Relaxed structures: I41/amd YSi2(001) on Fm-3m TiC(100)

5 cells of YSi2(001) on 8 of TiC(100), with [120] along [001]; the film is strained by −2.1% and −2.1% in the plane and +2.9% along its normal. The learned potential PET-MAD placed the film on the substrate, for up to three pairs of terminations. DFT then relaxed up to 6 Å on each side of the interface, with the rest of the substrate held and the rest of the film rigid, and the same atoms of each slab alone.

The interface (48 C, 40 Si, 48 Ti and 20 Y atoms), relaxed in r2SCAN+rVV10:
156
Lattice="6.1178 6.1178 0 -6.1178 6.1178 0 0 0 40.32" pbc="T T F"
C -0.001 0 7.052
C -3.06 3.059 7.052
C -0.001 3.059 7.052
C 3.058 3.059 7.052
C -3.06 6.118 7.052
C -0.001 6.118 7.052
C 3.058 6.118 7.052
C -0.001 9.177 7.052
Ti -1.531 1.53 7.153
Ti 1.528 1.53 7.153
Ti -4.59 4.589 7.153
Ti -1.531 4.589 7.153
Ti 1.528 4.589 7.153
Ti 4.587 4.589 7.153
Ti -1.531 7.648 7.153
Ti 1.528 7.648 7.153
Ti -0.001 0.002 9.242
C 1.528 1.529 9.226
Ti -3.06 3.061 9.242
Ti -0.001 3.061 9.242
Ti 3.058 3.061 9.242
C -1.531 4.588 9.226
C 1.528 4.588 9.226
C 4.587 4.588 9.226
Ti -3.06 6.12 9.242
Ti -0.001 6.12 9.242
Ti 3.058 6.12 9.242
C -1.531 7.647 9.226
C 1.528 7.647 9.226
C 4.587 7.647 9.226
Ti -0.001 9.178 9.242
C 1.528 10.706 9.226
C 0 -0.001 11.379
Ti -1.53 1.532 11.387
Ti 1.528 1.532 11.387
C -3.059 3.058 11.379
C 0 3.058 11.379
C 3.059 3.058 11.379
Ti -4.589 4.591 11.387
Ti -1.53 4.591 11.387
Ti 1.528 4.591 11.387
Ti 4.587 4.591 11.387
C -3.059 6.117 11.379
C 0 6.117 11.379
C 3.058 6.117 11.379
Ti -1.53 7.65 11.387
Ti 1.528 7.649 11.387
C 0 9.176 11.379
C 1.527 1.53 13.535
Ti -0.001 3.061 13.53
Ti 3.056 3.056 13.533
C -1.534 4.595 13.544
C 1.524 4.585 13.544
Ti -6.115 6.118 13.533
Ti -3.059 6.12 13.535
Ti -0.007 6.118 13.537
Ti 3.054 6.12 13.526
C 1.529 7.647 13.54
Ti -0.001 9.179 13.53
Ti 3.054 9.179 13.535
C 4.588 4.59 13.551
C -1.531 7.647 13.552
C 4.582 7.648 13.551
C 1.526 10.708 13.556
C -0.011 3.047 15.696
C 3.067 3.067 15.713
Ti -4.591 4.591 15.679
Ti -1.555 4.589 15.681
Ti 1.532 4.579 15.666
Ti 4.589 4.592 15.653
C -3.068 6.112 15.732
C -0.01 6.122 15.704
C 3.063 6.114 15.722
C 6.107 6.113 15.738
Ti -4.592 7.64 15.676
Ti 4.583 7.644 15.652
Ti -1.527 7.661 15.68
Ti 1.524 7.659 15.673
C -0.004 9.196 15.711
C 3.051 9.183 15.722
Ti -0.049 3.024 17.741
C 1.528 1.528 17.771
C 1.49 4.571 17.814
Ti -3.087 6.117 17.814
Ti -0.003 6.112 17.757
Ti 3.077 6.114 17.763
Ti 6.075 6.121 17.818
C 1.54 7.619 17.781
Ti -3.03 9.198 17.784
Ti 0.005 9.246 17.778
Ti 3.066 9.153 17.818
C -1.529 4.605 17.856
C 4.562 7.642 17.923
C -1.514 7.655 17.888
C 4.574 4.624 18.028
C 1.508 10.712 18.019
Si 1.474 1.702 19.576
Si 1.464 4.24 19.635
Si 1.421 7.672 19.608
Si -1.673 4.704 19.734
Si -1.113 7.879 19.724
Y 1.645 10.282 20.561
Y 4.101 4.673 20.918
Y -0.725 2.327 21.285
Y 0.406 5.963 21.617
Y -3.034 7.177 21.729
Si 2.953 7.239 22.278
Si -0.577 8.645 22.34
Si -2.044 4.631 22.422
Si -5.717 5.943 22.408
Si 1.752 3.517 22.459
Si -0.152 4.072 23.734
Si -3.867 5.257 23.724
Si 4.7 6.539 23.694
Si 1.189 7.92 23.699
Si -2.446 9.119 23.72
Y 1.121 1.669 24.93
Y -2.534 2.885 24.994
Y 2.32 5.353 24.962
Y -1.321 6.569 24.955
Y -0.102 10.257 25.023
Si -0.102 4.12 26.114
Si -3.772 5.344 26.114
Si 4.793 6.567 26.114
Si 1.122 7.791 26.114
Si -2.549 9.014 26.114
Si -0.71 2.285 27.435
Si 4.184 4.732 27.435
Si 0.514 5.956 27.435
Si -3.157 7.179 27.435
Si 1.737 9.627 27.435
Y 1.737 3.508 28.568
Y -1.934 4.732 28.568
Y -5.605 5.955 28.568
Y 2.96 7.179 28.568
Y -0.71 8.402 28.568
Si -0.714 2.284 29.772
Si 4.181 4.731 29.772
Si 0.51 5.955 29.772
Si -3.161 7.179 29.772
Si 1.733 9.626 29.772
Si 1.122 1.676 31.07
Si -2.549 2.899 31.07
Si 2.346 5.346 31.07
Si -1.325 6.57 31.07
Si -0.102 10.241 31.07
Y -0.104 4.121 32.248
Y -3.775 5.345 32.248
Y 4.79 6.568 32.248
Y 1.12 7.792 32.248
Y -2.551 9.015 32.248
Si 1.115 1.673 33.372
Si -2.555 2.896 33.372
Si 2.339 5.343 33.372
Si -1.332 6.567 33.372
Si -0.108 10.238 33.372

The strained slab of I41/amd YSi2(001) alone (40 Si and 20 Y atoms), relaxed in r2SCAN+rVV10:
60
Lattice="6.1178 6.1178 0 -6.1178 6.1178 0 0 0 26.88" pbc="T T F"
Si 1.697 3.512 6.831
Si -1.974 4.736 6.831
Si -5.644 5.959 6.831
Si 2.921 7.183 6.831
Si -0.75 8.407 6.831
Y -0.75 2.289 7.983
Y 4.145 4.736 7.983
Y 0.474 5.96 7.983
Y -3.197 7.183 7.983
Y 1.697 9.63 7.984
Si 1.698 3.513 9.123
Si -1.973 4.736 9.123
Si -5.644 5.96 9.123
Si 2.921 7.183 9.123
Si -0.75 8.407 9.123
Si -0.138 4.124 10.406
Si -3.808 5.348 10.406
Si 4.757 6.571 10.406
Si 1.086 7.795 10.406
Si -2.585 9.018 10.406
Y 1.087 1.677 11.592
Y -2.584 2.9 11.592
Y 2.31 5.347 11.593
Y -1.361 6.571 11.592
Y -0.137 10.242 11.592
Si -0.137 4.124 12.776
Si -3.808 5.348 12.776
Si 4.757 6.571 12.776
Si 1.086 7.795 12.776
Si -2.584 9.018 12.776
Si -0.746 2.289 14.096
Si 4.149 4.736 14.096
Si 0.478 5.96 14.096
Si -3.193 7.183 14.096
Si 1.702 9.63 14.096
Y 1.701 3.512 15.23
Y -1.97 4.736 15.23
Y -5.64 5.959 15.23
Y 2.925 7.183 15.23
Y -0.746 8.406 15.23
Si -0.749 2.288 16.434
Si 4.145 4.735 16.434
Si 0.474 5.959 16.434
Si -3.196 7.182 16.434
Si 1.698 9.63 16.434
Si 1.087 1.679 17.731
Si -2.584 2.903 17.731
Si 2.31 5.35 17.731
Si -1.361 6.574 17.731
Si -0.137 10.244 17.731
Y -0.14 4.125 18.909
Y -3.81 5.348 18.909
Y 4.755 6.572 18.909
Y 1.084 7.795 18.909
Y -2.587 9.019 18.909
Si 1.08 1.676 20.034
Si -2.591 2.9 20.034
Si 2.304 5.347 20.034
Si -1.367 6.571 20.034
Si -0.144 10.241 20.034
